Relaxed surfaces of Sb4Cu5Te5 (R3m)

Miller indices refer to the conventional cell with roughly a = 4.3 Å, c = 73.9 Å. A slab's termination, or an adsorbate's site, needn't be the most stable one. Unless it was free, the lattice is the bulk crystal's, which may come from another functional.

A (0001) slab (5 Cu, 4 Sb and 5 Te atoms), relaxed in r2SCAN with the first 7 atoms held:
14
Lattice="4.2725 0 0 -2.1363 3.7001 0 0 0 36.3015" pbc="T T F"
Te 2.136 1.233 13.79
Cu 0 0 14.39
Sb 0 0 16.942
Sb 0 2.467 18.47
Cu 0 2.467 21.023
Te 2.136 1.233 21.612
Te 2.136 1.233 24.475
Te 0 2.467 7.602
Cu 0 0 8.234
Cu 0 2.467 10.153
Te 2.136 1.233 10.968
Cu 0 0 25.06
Sb 0 0 27.616
Sb 0 2.467 29.149

A (0001) slab (5 Cu, 4 Sb and 5 Te atoms), relaxed in r2SCAN with the first 7 atoms held:
14
Lattice="4.2725 0 0 -2.1363 3.7001 0 0 0 36.3096" pbc="T T F"
Te 2.136 1.233 11.81
Te 2.136 1.233 14.672
Cu 0 0 15.266
Sb 0 0 17.827
Sb 0 2.467 19.359
Cu 0 2.467 21.92
Te 2.136 1.233 22.51
Sb 0 0 7.133
Sb 0 2.467 8.669
Cu 0 2.467 11.226
Cu 2.136 1.233 25.054
Te 0 0 25.752
Te 0 0 28.607
Cu 0 2.467 28.716

A (0001) slab with F added as an adsorbate (15 Cu, 1 F, 12 Sb and 15 Te atoms), relaxed in r2SCAN with the first 21 atoms held:
43
Lattice="0 7.4002 0 -6.4088 3.7001 0 0 0 36.3015" pbc="T T F"
Te -4.273 2.467 6.341
Te 0 2.467 6.341
Te -2.136 6.167 6.341
Cu 0 0 7
Cu -2.136 3.7 7
Cu -4.273 7.4 7
Cu -4.273 2.467 8.892
Cu 0 2.467 8.892
Cu -2.136 6.167 8.892
Te -2.136 1.233 9.707
Te -4.273 4.933 9.707
Te 0 4.933 9.707
Te -2.136 1.233 12.54
Te -4.273 4.933 12.54
Te 0 4.933 12.54
Cu 0 0 13.14
Cu -2.136 3.7 13.14
Cu -4.273 7.4 13.14
Sb 0 0 15.692
Sb -2.136 3.7 15.692
Sb -4.273 7.4 15.692
Sb -4.273 2.467 17.231
Sb -6.408 6.168 17.231
Sb -2.136 6.166 17.231
Cu -4.266 2.471 19.793
Cu -6.401 6.172 19.793
Cu -2.129 6.17 19.793
Te -2.129 1.237 20.378
Te -4.266 4.937 20.387
Te -6.402 8.638 20.387
Te -2.134 1.234 23.225
Te -4.27 4.935 23.226
Te -6.407 8.635 23.226
Cu -0.005 0.005 23.867
Cu -2.135 3.694 23.867
Cu -4.264 7.405 23.866
Sb -6.359 3.679 26.425
Sb -2.13 3.754 26.425
Sb -4.309 7.379 26.424
Sb -0.092 2.414 27.948
Sb -4.165 2.412 27.951
Sb -2.13 6.288 27.951
F -2.136 1.234 28.746

A (0001) slab with F added as an adsorbate (15 Cu, 1 F, 12 Sb and 15 Te atoms), relaxed in r2SCAN with the first 21 atoms held:
43
Lattice="0 7.4002 0 -6.4088 3.7001 0 0 0 36.3015" pbc="T T F"
Te -4.273 2.467 6.341
Te 0 2.467 6.341
Te -2.136 6.167 6.341
Cu 0 0 7
Cu -2.136 3.7 7
Cu -4.273 7.4 7
Cu -4.273 2.467 8.892
Cu 0 2.467 8.892
Cu -2.136 6.167 8.892
Te -2.136 1.233 9.707
Te -4.273 4.933 9.707
Te 0 4.933 9.707
Te -2.136 1.233 12.54
Te -4.273 4.933 12.54
Te 0 4.933 12.54
Cu 0 0 13.14
Cu -2.136 3.7 13.14
Cu -4.273 7.4 13.14
Sb 0 0 15.692
Sb -2.136 3.7 15.692
Sb -4.273 7.4 15.692
Sb -0.001 2.468 17.231
Sb -2.134 6.168 17.231
Sb -4.272 9.866 17.231
Cu -4.27 2.468 19.792
Cu -6.406 6.169 19.792
Cu -2.127 6.172 19.792
Te -2.133 1.237 20.387
Te -4.265 4.938 20.368
Te -6.404 8.635 20.387
Te -2.123 1.235 23.228
Te -4.272 4.934 23.216
Te -6.401 8.644 23.228
Cu -6.389 3.712 23.881
Cu -2.136 3.709 23.856
Cu -4.265 7.396 23.856
Sb -2.154 3.677 26.417
Sb -0.09 7.348 26.43
Sb -4.301 7.396 26.417
Sb -0.001 2.417 27.897
Sb -4.317 9.891 27.897
Sb -2.362 6.037 28.075
F -4.085 5.042 28.886

A (0001) slab with F added as an adsorbate (15 Cu, 1 F, 12 Sb and 15 Te atoms), relaxed in r2SCAN with the first 21 atoms held:
43
Lattice="0 7.4002 0 -6.4088 3.7001 0 0 0 36.3015" pbc="T T F"
Te -4.273 2.467 6.341
Te 0 2.467 6.341
Te -2.136 6.167 6.341
Cu 0 0 7
Cu -2.136 3.7 7
Cu -4.273 7.4 7
Cu -4.273 2.467 8.892
Cu 0 2.467 8.892
Cu -2.136 6.167 8.892
Te -2.136 1.233 9.707
Te -4.273 4.933 9.707
Te 0 4.933 9.707
Te -2.136 1.233 12.54
Te -4.273 4.933 12.54
Te 0 4.933 12.54
Cu 0 0 13.14
Cu -2.136 3.7 13.14
Cu -4.273 7.4 13.14
Sb 0 0 15.692
Sb -2.136 3.7 15.692
Sb -4.273 7.4 15.692
Sb -4.274 2.468 17.228
Sb 0 2.468 17.229
Sb -2.135 6.168 17.228
Cu 0 2.472 19.788
Cu -2.136 6.166 19.789
Cu -4.273 9.866 19.789
Te -2.133 1.235 20.376
Te -4.275 4.935 20.376
Te 0 4.936 20.392
Te -4.267 4.925 23.232
Te 0 4.929 23.244
Te -2.142 8.625 23.232
Cu 0 0.001 23.88
Cu -2.141 3.691 23.86
Cu -4.268 7.391 23.86
Sb 0 0.01 26.433
Sb -2.116 3.656 26.422
Sb -4.293 7.356 26.422
Sb -2.138 6.141 27.886
Sb -4.27 9.841 27.886
Sb 0 2.318 28.197
F 0 0.813 29.564
